Relaxed structures from a DFT study of the Σ81 (778)[1-10] symmetric tilt grain boundary in bcc Ta

They can include metastable forms and reference structures, such as a clean host or a free molecule. Learned potentials proposed many of the starting structures, and made any amorphous part.

One form of the boundary (Ta96), relaxed in r2SCAN:
96
Lattice="4.6737 0 0 -2.3369 14.8717 0 0 0 25.1548" pbc="T T T"
Ta 2.337 13.669 0.021
Ta 0 9.622 0.264
Ta 2.337 5.614 0.353
Ta 0 1.55 0.789
Ta 0 12.374 1.082
Ta 2.337 8.355 1.262
Ta 0 4.32 1.357
Ta 2.337 0.272 1.86
Ta 0 7.07 2.243
Ta 2.337 11.072 2.159
Ta 2.337 3.01 2.462
Ta 2.337 13.858 2.778
Ta 2.337 5.794 3.246
Ta 0 9.776 3.169
Ta 0 1.721 3.743
Ta 0 12.501 3.901
Ta 0 4.532 4.073
Ta 2.337 8.484 4.119
Ta 2.337 0.45 4.905
Ta 2.337 11.118 5.123
Ta 2.337 3.176 5.193
Ta 0 7.153 5.187
Ta 2.337 13.869 5.371
Ta 0 9.84 6.171
Ta 2.337 5.798 6.297
Ta 0 4.281 6.64
Ta 0 1.498 6.745
Ta 0 12.542 6.677
Ta 2.337 8.448 6.81
Ta 2.337 2.856 7.929
Ta 2.337 13.675 7.898
Ta 0 6.921 8.066
Ta 2.337 10.929 8.157
Ta 2.337 0.149 8.675
Ta 0 4.087 9.166
Ta 2.337 8.106 9.313
Ta 0 12.249 9.426
Ta 0 1.356 9.728
Ta 2.337 5.397 9.933
Ta 0 9.473 10.013
Ta 2.337 13.517 10.566
Ta 2.337 2.641 10.799
Ta 0 6.689 10.93
Ta 2.337 10.733 11.093
Ta 0 14.791 11.578
Ta 0 3.952 11.879
Ta 2.337 7.972 11.985
Ta 0 12.013 12.234
Ta 0 1.202 12.599
Ta 2.337 5.25 12.842
Ta 0 9.258 12.93
Ta 2.337 13.322 13.366
Ta 2.337 2.497 13.66
Ta 0 6.517 13.839
Ta 2.337 10.551 13.934
Ta 0 14.599 14.437
Ta 0 3.8 14.736
Ta 2.337 7.802 14.82
Ta 0 11.862 15.039
Ta 0 1.014 15.356
Ta 2.337 5.095 15.746
Ta 0 9.077 15.823
Ta 2.337 13.151 16.32
Ta 2.337 2.371 16.479
Ta 0 6.387 16.697
Ta 2.337 10.339 16.65
Ta 0 14.422 17.482
Ta 0 3.754 17.7
Ta 2.337 7.719 17.765
Ta 0 11.696 17.771
Ta 0 1.003 17.948
Ta 2.337 5.032 18.748
Ta 0 9.074 18.874
Ta 2.337 10.591 19.217
Ta 2.337 2.33 19.254
Ta 2.337 13.374 19.322
Ta 0 6.424 19.387
Ta 0 1.197 20.476
Ta 0 12.016 20.507
Ta 2.337 7.95 20.644
Ta 0 3.943 20.734
Ta 0 14.723 21.253
Ta 2.337 10.784 21.744
Ta 0 6.766 21.891
Ta 2.337 2.623 22.003
Ta 2.337 13.515 22.305
Ta 0 9.474 22.511
Ta 2.337 5.399 22.59
Ta 0 1.355 23.143
Ta 0 12.231 23.376
Ta 2.337 8.183 23.507
Ta 0 4.139 23.67
Ta 2.337 0.081 24.155
Ta 2.337 10.92 24.457
Ta 0 6.9 24.562
Ta 2.337 2.859 24.812

One form of the boundary (Ta198), relaxed in r2SCAN:
198
Lattice="9.3474 0 0 2.3369 14.8717 0 0 0 26.0587" pbc="T T T"
Ta 2.317 10.872 0.017
Ta 4.634 6.806 0.33
Ta 9.316 6.84 0.339
Ta 6.943 2.804 0.549
Ta 2.351 2.815 0.564
Ta 6.993 13.635 0.727
Ta 2.321 13.621 0.76
Ta 4.649 9.579 0.973
Ta 9.329 9.57 0.979
Ta 2.283 5.571 1.424
Ta 6.98 5.558 1.414
Ta 9.328 1.567 1.589
Ta 4.671 12.293 1.82
Ta 9.318 12.283 1.822
Ta 2.315 8.34 2.092
Ta 6.985 8.281 2.085
Ta 4.654 1.556 2.159
Ta 9.309 4.258 2.252
Ta 2.237 0.134 2.446
Ta 7.077 0.124 2.44
Ta 4.639 4.4 2.371
Ta 7.004 11.004 2.789
Ta 2.325 11.086 2.987
Ta 9.335 6.946 3.347
Ta 4.613 7.044 3.262
Ta 2.227 3.014 3.372
Ta 7.067 2.996 3.356
Ta 7.005 13.621 3.511
Ta 2.324 13.837 3.527
Ta 9.302 9.739 3.697
Ta 4.719 9.785 3.697
Ta 6.542 5.533 4.687
Ta 4.661 3.176 4.844
Ta 2.331 8.426 4.828
Ta 4.648 12.576 4.834
Ta 9.373 12.563 4.828
Ta 3.158 0.746 4.871
Ta 6.182 0.75 4.872
Ta 9.341 1.537 4.885
Ta 9.321 4.415 4.854
Ta 2.74 5.569 4.927
Ta 7.036 8.374 4.885
Ta 7.039 11.154 5.733
Ta 2.348 13.886 6.228
Ta 2.259 3.041 6.34
Ta 7.104 3.065 6.327
Ta 9.36 6.942 6.327
Ta 9.378 9.729 6.252
Ta 4.689 9.795 6.253
Ta 4.729 7.058 6.385
Ta 7.023 13.768 6.396
Ta 2.344 11.194 6.695
Ta 2.235 0.224 7.303
Ta 7.142 0.232 7.295
Ta 4.685 4.464 7.294
Ta 9.389 4.31 7.457
Ta 4.69 1.652 7.591
Ta 2.37 8.367 7.573
Ta 7.038 8.458 7.657
Ta 9.306 12.341 7.848
Ta 4.745 12.354 7.857
Ta 9.358 1.628 8.143
Ta 7.054 5.673 8.226
Ta 2.355 5.632 8.272
Ta 9.421 9.645 8.825
Ta 4.654 9.653 8.826
Ta 2.348 13.671 8.974
Ta 6.994 2.919 9.139
Ta 7.031 13.81 9.091
Ta 2.395 2.906 9.155
Ta 4.715 6.884 9.338
Ta 9.371 6.91 9.351
Ta 2.357 10.971 9.71
Ta 7.036 10.994 9.655
Ta 2.333 0.141 10
Ta 7.047 0.148 9.997
Ta 4.702 4.218 10.139
Ta 9.368 4.202 10.207
Ta 2.366 8.194 10.482
Ta 7.046 8.217 10.453
Ta 4.704 12.243 10.738
Ta 9.358 12.245 10.742
Ta 4.69 1.462 10.896
Ta 9.363 1.449 10.969
Ta 2.372 5.469 11.184
Ta 7.029 5.473 11.171
Ta 4.719 9.503 11.568
Ta 9.368 9.493 11.572
Ta 2.354 13.515 11.797
Ta 7.029 13.513 11.872
Ta 2.358 2.725 11.993
Ta 7.027 2.735 11.985
Ta 9.383 6.744 12.263
Ta 4.697 6.763 12.253
Ta 2.364 10.77 12.532
Ta 7.044 10.759 12.56
Ta 4.687 14.835 12.769
Ta 9.37 14.835 12.771
Ta 4.696 4.004 12.976
Ta 9.367 4 13.046
Ta 2.368 8.032 13.369
Ta 7.05 8.066 13.359
Ta 4.741 12.068 13.579
Ta 9.333 12.057 13.593
Ta 4.691 1.237 13.756
Ta 9.363 1.25 13.789
Ta 2.355 5.302 14.009
Ta 7.035 5.293 14.003
Ta 4.704 9.314 14.443
Ta 9.401 9.301 14.453
Ta 2.356 13.304 14.619
Ta 7.013 2.578 14.849
Ta 2.366 2.589 14.852
Ta 9.369 6.532 15.121
Ta 4.699 6.591 15.115
Ta 7.031 13.316 15.188
Ta 2.375 10.614 15.282
Ta 7.046 10.472 15.4
Ta 4.607 14.748 15.47
Ta 9.447 14.738 15.475
Ta 4.68 3.868 15.819
Ta 9.36 3.786 16.016
Ta 7.071 7.828 16.292
Ta 2.349 7.925 16.377
Ta 4.617 11.876 16.385
Ta 9.458 11.858 16.401
Ta 4.679 1.251 16.541
Ta 9.36 1.034 16.556
Ta 2.382 5.132 16.727
Ta 6.965 5.087 16.727
Ta 5.142 9.338 17.716
Ta 2.311 2.309 17.858
Ta 7.036 2.295 17.863
Ta 9.353 6.445 17.857
Ta 4.648 6.498 17.914
Ta 2.363 10.457 17.883
Ta 7.024 11.696 17.873
Ta 2.343 13.334 17.914
Ta 5.502 14.122 17.901
Ta 8.526 14.126 17.9
Ta 8.945 9.303 17.956
Ta 4.646 3.718 18.762
Ta 9.336 0.986 19.257
Ta 2.306 5.143 19.281
Ta 6.996 5.077 19.282
Ta 4.661 1.103 19.425
Ta 6.955 7.813 19.414
Ta 2.324 7.929 19.356
Ta 4.58 11.806 19.356
Ta 9.425 11.83 19.37
Ta 9.34 3.678 19.725
Ta 7 10.408 20.323
Ta 4.542 14.64 20.324
Ta 9.449 14.647 20.333
Ta 2.296 10.562 20.486
Ta 9.314 6.505 20.602
Ta 6.994 13.22 20.62
Ta 4.647 6.413 20.686
Ta 2.378 2.53 20.877
Ta 6.939 2.518 20.887
Ta 2.326 13.244 21.172
Ta 4.63 9.199 21.255
Ta 9.329 9.24 21.302
Ta 2.264 5.227 21.854
Ta 7.03 5.219 21.856
Ta 9.336 1.201 22.003
Ta 4.654 1.061 22.12
Ta 4.69 11.952 22.168
Ta 9.29 11.966 22.185
Ta 2.313 7.962 22.381
Ta 6.969 7.988 22.367
Ta 4.648 3.878 22.684
Ta 9.327 3.9 22.74
Ta 4.638 14.724 23.026
Ta 9.351 14.73 23.029
Ta 2.317 10.67 23.236
Ta 6.982 10.654 23.168
Ta 4.639 6.655 23.482
Ta 9.319 6.677 23.511
Ta 2.327 2.627 23.771
Ta 6.981 2.628 23.767
Ta 6.994 13.409 23.925
Ta 2.322 13.422 23.999
Ta 4.655 9.399 24.2
Ta 9.312 9.402 24.213
Ta 2.316 5.379 24.602
Ta 6.965 5.368 24.597
Ta 9.33 1.357 24.826
Ta 4.655 1.359 24.901
Ta 4.657 12.137 25.014
Ta 9.327 12.146 25.022
Ta 2.302 8.128 25.292
Ta 6.988 8.108 25.283
Ta 4.64 4.113 25.59
Ta 9.32 4.102 25.561
Ta 2.315 0.036 25.8
Ta 6.998 0.036 25.798
Ta 6.988 10.868 26.006

One form of the boundary (Ta194), relaxed in r2SCAN:
194
Lattice="9.3474 0 0 2.3369 14.8717 0 0 0 25.5522" pbc="T T T"
Ta 4.679 8.132 0.018
Ta 2.345 4.137 0.139
Ta 7.015 4.182 0.207
Ta 0.013 0.056 0.438
Ta 4.665 0.059 0.437
Ta 4.675 10.836 0.855
Ta 9.356 10.828 0.862
Ta 2.345 6.872 1.033
Ta 7.019 6.858 1.037
Ta 4.72 2.85 1.193
Ta 9.308 2.854 1.192
Ta 4.676 13.589 1.445
Ta 9.351 13.603 1.45
Ta 2.354 9.577 1.913
Ta 7.011 9.589 1.908
Ta 4.668 5.621 2.124
Ta 9.367 5.614 2.126
Ta 2.337 1.568 2.199
Ta 2.335 12.212 2.662
Ta 7.017 12.259 2.656
Ta 7.014 1.589 2.754
Ta 9.405 8.326 2.843
Ta 2.343 4.258 2.882
Ta 4.642 8.352 2.866
Ta 0.094 0.143 3.066
Ta 4.578 0.144 3.077
Ta 7.014 4.453 3.059
Ta 7.014 7.22 3.93
Ta 9.322 10.914 3.907
Ta 4.694 11.013 3.928
Ta 4.585 3.018 3.986
Ta 9.444 3.02 3.99
Ta 2.353 7.022 4.031
Ta 9.36 13.658 4.092
Ta 4.661 13.827 4.151
Ta 2.353 9.817 5.023
Ta 5.294 5.474 5.398
Ta 8.723 5.472 5.403
Ta 5.486 0.74 5.474
Ta 8.559 0.735 5.477
Ta 2.341 1.6 5.475
Ta 7.013 3.093 5.46
Ta 2.337 4.502 5.478
Ta 4.618 8.267 5.504
Ta 9.4 8.255 5.488
Ta 2.375 12.648 5.474
Ta 6.975 12.673 5.492
Ta 6.979 9.883 5.811
Ta 4.672 13.875 6.815
Ta 4.58 3.054 6.929
Ta 9.439 3.054 6.93
Ta 9.377 10.98 6.937
Ta 9.346 13.722 6.918
Ta 2.34 7.047 6.986
Ta 7 7.185 6.959
Ta 4.632 11.06 6.985
Ta 7.005 4.477 7.837
Ta 0.11 0.218 7.888
Ta 4.566 0.205 7.885
Ta 2.337 4.3 8.061
Ta 4.7 8.427 8.102
Ta 9.307 8.412 8.102
Ta 7.008 1.646 8.211
Ta 2.324 12.332 8.312
Ta 7.013 12.29 8.286
Ta 2.339 1.621 8.76
Ta 4.655 5.687 8.765
Ta 9.359 5.682 8.757
Ta 2.338 9.637 8.987
Ta 6.999 9.671 9.023
Ta 4.672 13.666 9.523
Ta 9.344 13.698 9.538
Ta 4.711 2.923 9.74
Ta 9.308 2.925 9.737
Ta 2.326 6.948 9.877
Ta 7.006 6.913 9.874
Ta 9.351 10.906 10.047
Ta 4.658 10.906 10.063
Ta 4.656 0.137 10.528
Ta 9.361 0.141 10.532
Ta 7.007 4.242 10.7
Ta 2.331 4.213 10.794
Ta 4.658 8.202 10.915
Ta 9.345 8.209 10.925
Ta 2.347 12.185 11.137
Ta 6.991 12.187 11.13
Ta 7.005 1.51 11.383
Ta 2.337 1.447 11.558
Ta 4.68 5.479 11.735
Ta 9.324 5.483 11.736
Ta 2.33 9.467 11.94
Ta 7.001 9.464 11.957
Ta 9.344 13.502 12.189
Ta 4.671 13.435 12.353
Ta 4.684 2.769 12.588
Ta 9.325 2.757 12.579
Ta 2.322 6.74 12.753
Ta 7.005 6.74 12.794
Ta 9.34 10.735 12.916
Ta 4.67 10.69 12.983
Ta 7.02 14.813 13.213
Ta 11.671 14.816 13.214
Ta 2.328 4.044 13.638
Ta 7.009 4.036 13.631
Ta 4.665 8.014 13.813
Ta 9.34 8 13.809
Ta 2.376 12.018 13.968
Ta 6.965 12.022 13.969
Ta 2.334 1.269 14.226
Ta 7.009 1.283 14.221
Ta 4.673 5.283 14.685
Ta 9.33 5.294 14.689
Ta 2.317 9.257 14.902
Ta 7.017 9.251 14.901
Ta 9.347 13.303 14.975
Ta 4.667 2.612 15.432
Ta 9.349 2.66 15.438
Ta 4.671 13.283 15.53
Ta 2.28 6.546 15.62
Ta 7.042 6.52 15.642
Ta 9.341 10.613 15.658
Ta 4.67 10.418 15.835
Ta 11.591 14.728 15.842
Ta 7.107 14.728 15.853
Ta 6.99 3.858 16.704
Ta 2.362 3.957 16.683
Ta 4.671 7.651 16.706
Ta 9.331 7.85 16.807
Ta 2.24 11.851 16.766
Ta 7.099 11.853 16.762
Ta 7.023 1.044 16.927
Ta 2.324 1.214 16.868
Ta 9.331 5.054 17.799
Ta 2.962 9.4 18.179
Ta 6.39 9.397 18.174
Ta 4.672 11.779 18.236
Ta 6.198 14.131 18.25
Ta 4.709 2.199 18.268
Ta 9.31 2.223 18.25
Ta 2.284 6.617 18.264
Ta 7.067 6.605 18.28
Ta 9.347 10.37 18.255
Ta 9.343 13.272 18.251
Ta 3.125 14.137 18.253
Ta 4.705 4.989 18.587
Ta 7.012 0.997 19.591
Ta 2.339 1.15 19.694
Ta 2.307 3.892 19.714
Ta 4.684 7.686 19.735
Ta 2.245 11.817 19.706
Ta 7.104 11.818 19.705
Ta 7.053 3.812 19.761
Ta 9.344 7.825 19.762
Ta 4.679 10.395 20.614
Ta 7.118 14.667 20.662
Ta 11.574 14.653 20.664
Ta 9.347 10.571 20.837
Ta 6.985 6.445 20.878
Ta 2.377 6.459 20.878
Ta 4.676 13.225 20.987
Ta 9.36 2.54 21.088
Ta 4.671 2.582 21.062
Ta 2.325 9.19 21.533
Ta 7.03 9.184 21.541
Ta 9.345 13.25 21.536
Ta 4.685 5.201 21.799
Ta 9.347 5.235 21.763
Ta 2.34 1.174 22.315
Ta 7.012 1.205 22.299
Ta 2.376 11.947 22.513
Ta 6.973 11.948 22.516
Ta 9.358 7.923 22.653
Ta 4.678 7.959 22.65
Ta 2.333 3.966 22.823
Ta 7.026 3.966 22.839
Ta 2.323 14.731 23.308
Ta 7.028 14.735 23.304
Ta 4.677 10.629 23.476
Ta 9.354 10.659 23.57
Ta 2.34 6.663 23.701
Ta 7.027 6.669 23.691
Ta 4.694 2.685 23.906
Ta 9.337 2.687 23.913
Ta 4.68 13.361 24.159
Ta 9.347 13.425 24.334
Ta 2.361 9.389 24.512
Ta 7.004 9.393 24.511
Ta 4.683 5.407 24.733
Ta 9.354 5.405 24.716
Ta 2.34 1.37 24.965
Ta 7.013 1.436 25.129
Ta 2.359 12.115 25.355
Ta 7 12.102 25.364
Ta 9.362 8.132 25.529

One form of the boundary (Ta96), relaxed in r2SCAN:
96
Lattice="4.6737 0 0 -2.3369 14.8717 0 0 0 25.1309" pbc="T T T"
Ta 3.505 5.746 0.131
Ta 1.168 9.779 0.104
Ta 1.168 1.735 0.23
Ta 1.168 12.502 0.973
Ta 1.168 4.442 1.114
Ta -1.168 8.479 1.073
Ta 3.505 0.414 1.445
Ta 1.168 7.183 2.05
Ta -1.168 11.217 1.986
Ta 3.505 3.176 2.127
Ta -1.168 13.94 2.701
Ta 1.168 9.912 2.93
Ta 1.168 1.872 3.033
Ta 3.505 5.872 2.968
Ta 1.168 12.645 3.837
Ta 1.168 4.589 4.032
Ta -1.168 8.629 3.978
Ta 3.505 0.537 4.288
Ta -1.168 11.409 4.941
Ta 1.168 7.34 4.991
Ta 3.505 3.333 5.095
Ta 1.168 1.934 5.641
Ta 3.505 6.044 5.638
Ta 1.168 10.079 5.604
Ta -1.168 14.098 5.559
Ta 1.168 12.94 6.79
Ta 1.168 4.961 6.899
Ta -1.168 8.989 6.867
Ta 3.505 0.888 7.054
Ta 1.168 2.467 8.114
Ta 3.505 6.498 8.142
Ta 1.168 10.496 8.118
Ta -1.168 14.619 8.371
Ta 3.505 3.862 8.72
Ta -1.168 11.941 8.723
Ta 1.168 7.879 8.805
Ta 3.505 1.191 9.756
Ta 1.168 5.182 9.775
Ta -1.168 9.217 9.803
Ta 1.168 13.252 9.812
Ta 1.168 2.505 10.772
Ta 3.505 6.517 10.827
Ta 1.168 10.563 10.828
Ta -1.168 14.569 11.182
Ta 3.505 3.801 11.674
Ta 1.168 7.837 11.724
Ta -1.168 11.84 11.77
Ta 3.505 1.052 12.476
Ta 1.168 5.093 12.669
Ta -1.168 9.125 12.696
Ta 1.168 13.136 12.795
Ta 1.168 2.37 13.539
Ta 3.505 6.393 13.638
Ta 1.168 10.43 13.68
Ta -1.168 14.458 14.01
Ta 3.505 3.655 14.552
Ta 1.168 7.689 14.615
Ta -1.168 11.696 14.692
Ta 3.505 0.932 15.267
Ta 1.168 4.959 15.496
Ta -1.168 8.999 15.534
Ta 1.168 13 15.599
Ta 1.168 2.227 16.402
Ta 3.505 6.243 16.544
Ta 1.168 10.283 16.597
Ta -1.168 14.335 16.853
Ta 3.505 3.462 17.506
Ta 1.168 7.532 17.557
Ta -1.168 11.538 17.661
Ta 3.505 0.774 18.125
Ta 1.168 4.793 18.169
Ta -1.168 8.828 18.204
Ta 1.168 12.938 18.206
Ta 1.168 1.931 19.356
Ta 3.505 5.883 19.432
Ta 1.168 9.91 19.464
Ta -1.168 13.983 19.619
Ta 1.168 4.376 20.683
Ta -1.168 8.374 20.707
Ta 1.168 12.405 20.679
Ta 3.505 0.253 20.937
Ta 3.505 2.931 21.288
Ta -1.168 11.01 21.286
Ta 1.168 6.992 21.37
Ta 1.168 9.69 22.34
Ta -1.168 13.68 22.321
Ta 1.168 1.62 22.377
Ta 3.505 5.655 22.368
Ta 1.168 12.367 23.338
Ta 1.168 4.309 23.394
Ta -1.168 8.355 23.393
Ta 3.505 0.302 23.747
Ta -1.168 11.071 24.239
Ta 3.505 3.032 24.336
Ta 1.168 7.034 24.29
Ta -1.168 13.82 25.041

The cleaved cell (Ta192, net moment 7 μB), relaxed in r2SCAN:
192
Lattice="9.3474 0 0 2.3369 14.8717 0 0 0 38.3342" pbc="T T F"
Ta 8.008 10.463 7.018
Ta 10.744 10.463 7.016
Ta 9.373 12.823 7.174
Ta 4.713 13.93 7.194
Ta 9.449 3.034 7.351
Ta 4.608 3.069 7.358
Ta 7.042 7.111 7.573
Ta 2.394 7.206 7.561
Ta 4.704 11.093 7.687
Ta 4.8 0.344 7.927
Ta 9.269 0.333 7.921
Ta 7.03 4.373 8.134
Ta 2.354 4.409 8.161
Ta 4.708 8.434 8.369
Ta 9.373 8.476 8.437
Ta 2.419 12.514 8.616
Ta 6.988 12.517 8.625
Ta 2.361 1.646 8.756
Ta 7.033 1.768 8.853
Ta 9.359 5.646 9.019
Ta 4.7 5.693 9.022
Ta 2.477 9.67 9.377
Ta 6.925 9.667 9.376
Ta 9.375 13.924 9.65
Ta 9.376 11.098 9.797
Ta 4.705 13.811 9.766
Ta 4.672 2.948 9.974
Ta 9.393 2.939 9.973
Ta 2.339 6.952 10.194
Ta 7.055 6.956 10.194
Ta 4.706 11.073 10.457
Ta 0.05 0.209 10.705
Ta 4.682 0.205 10.716
Ta 7.032 4.244 10.944
Ta 2.36 4.242 10.958
Ta 4.704 8.275 11.207
Ta 9.374 8.323 11.192
Ta 2.317 12.307 11.429
Ta 7.094 12.299 11.445
Ta 2.367 1.5 11.723
Ta 7.037 1.481 11.727
Ta 9.38 5.528 11.948
Ta 4.692 5.519 11.956
Ta 2.377 9.567 12.217
Ta 7.032 9.559 12.234
Ta 4.713 13.583 12.495
Ta 9.38 13.61 12.524
Ta 4.693 2.765 12.773
Ta 9.388 2.763 12.768
Ta 2.369 6.816 13.015
Ta 7.04 6.838 12.984
Ta 9.384 10.857 13.181
Ta 4.715 10.835 13.26
Ta 0.045 0.017 13.539
Ta 4.708 0 13.558
Ta 7.046 4.058 13.744
Ta 2.367 4.032 13.845
Ta 9.366 8.109 14.015
Ta 4.725 8.083 14.059
Ta 2.369 12.152 14.242
Ta 7.057 12.107 14.283
Ta 7.046 1.285 14.523
Ta 2.384 1.262 14.579
Ta 4.728 5.336 14.779
Ta 9.361 5.347 14.764
Ta 2.368 9.388 15.018
Ta 7.05 9.333 15.127
Ta 4.731 13.423 15.376
Ta 9.393 13.387 15.355
Ta 4.68 2.575 15.605
Ta 9.425 2.579 15.591
Ta 2.367 6.63 15.786
Ta 7.043 6.605 15.892
Ta 4.688 10.649 16.073
Ta 9.404 10.667 16.051
Ta 2.374 14.68 16.449
Ta 7.079 14.648 16.491
Ta 7.042 3.824 16.599
Ta 4.734 7.976 16.939
Ta 9.342 7.992 16.918
Ta 7.033 11.82 17.055
Ta 2.381 11.933 17.073
Ta 7.056 1.151 17.239
Ta 2.364 3.81 17.167
Ta 2.373 0.986 17.406
Ta 4.818 5.25 17.494
Ta 9.257 5.267 17.48
Ta 2.354 9.251 17.896
Ta 4.762 13.246 18.234
Ta 9.345 13.307 18.248
Ta 4.792 2.348 18.391
Ta 9.282 2.362 18.374
Ta 2.357 6.605 18.483
Ta 7.027 9.127 18.592
Ta 9.463 10.587 18.8
Ta 7.036 6.343 18.865
Ta 4.564 10.563 18.854
Ta 7.015 0.875 19.825
Ta 7.02 3.756 19.843
Ta 4.63 7.689 19.842
Ta 9.434 7.711 19.833
Ta 2.289 11.948 19.836
Ta 7.049 12.007 19.752
Ta 2.349 2.216 19.853
Ta 0.868 4.618 19.86
Ta 3.819 4.619 19.865
Ta 2.909 14.739 19.867
Ta 6.469 14.747 20.081
Ta 2.364 9.349 21.106
Ta 9.239 2.35 21.309
Ta 4.774 2.388 21.342
Ta 5.574 10.038 21.273
Ta 8.545 10.082 21.265
Ta 4.601 12.933 21.348
Ta 9.381 13.095 21.279
Ta 2.341 6.525 21.362
Ta 7.037 7.64 21.405
Ta 5.194 5.305 22.044
Ta 8.854 5.308 22.044
Ta 2.308 0.918 22.266
Ta 6.994 1.014 22.402
Ta 2.328 3.819 22.454
Ta 2.309 11.853 22.603
Ta 7.007 12.046 22.646
Ta 4.557 7.93 22.878
Ta 9.486 7.937 22.874
Ta 7.021 3.644 23.202
Ta 2.3 14.596 23.213
Ta 6.991 14.696 23.291
Ta 4.572 10.724 23.743
Ta 9.43 10.726 23.742
Ta 2.338 6.479 24.027
Ta 7.015 6.508 23.996
Ta 7.007 9.337 23.986
Ta 4.607 2.534 24.133
Ta 9.401 2.512 24.11
Ta 4.664 13.435 24.366
Ta 9.316 13.402 24.37
Ta 2.328 9.261 24.68
Ta 4.679 5.274 24.927
Ta 9.342 5.267 24.922
Ta 2.313 1.216 25.124
Ta 7 1.239 25.212
Ta 2.32 12.08 25.422
Ta 6.994 12.06 25.432
Ta 4.702 8.032 25.689
Ta 9.305 8.026 25.691
Ta 2.331 3.944 25.816
Ta 7.005 3.979 26.028
Ta 2.336 14.817 26.198
Ta 6.976 14.826 26.22
Ta 4.631 10.806 26.501
Ta 9.361 10.808 26.49
Ta 2.326 6.741 26.756
Ta 7.003 6.71 26.782
Ta 4.66 2.698 26.967
Ta 9.339 2.686 26.951
Ta 4.66 13.549 27.235
Ta 9.328 13.558 27.223
Ta 6.995 9.499 27.391
Ta 2.322 9.501 27.496
Ta 9.33 5.449 27.746
Ta 4.666 5.451 27.75
Ta 2.321 1.421 27.963
Ta 6.99 1.42 27.992
Ta 6.997 12.242 28.196
Ta 2.319 12.271 28.236
Ta 4.653 8.2 28.455
Ta 9.34 8.202 28.45
Ta 2.322 4.174 28.684
Ta 6.998 4.129 28.956
Ta 4.669 0.13 29.147
Ta 9.322 0.14 29.164
Ta 4.677 10.965 29.375
Ta 9.313 10.971 29.371
Ta 6.996 7.011 29.592
Ta 2.32 6.905 29.654
Ta 4.553 2.92 29.802
Ta 9.441 2.914 29.803
Ta 4.67 13.72 30.017
Ta 9.321 13.72 30.02
Ta 2.318 9.68 30.245
Ta 6.997 9.65 30.248
Ta 4.713 5.576 30.495
Ta 9.276 5.564 30.494
Ta 6.987 1.646 30.575
Ta 2.329 1.587 30.675
Ta 6.979 12.369 30.812
Ta 2.343 12.478 30.829
Ta 4.588 8.291 31.06
Ta 9.408 8.276 31.055
Ta 2.327 4.417 31.319
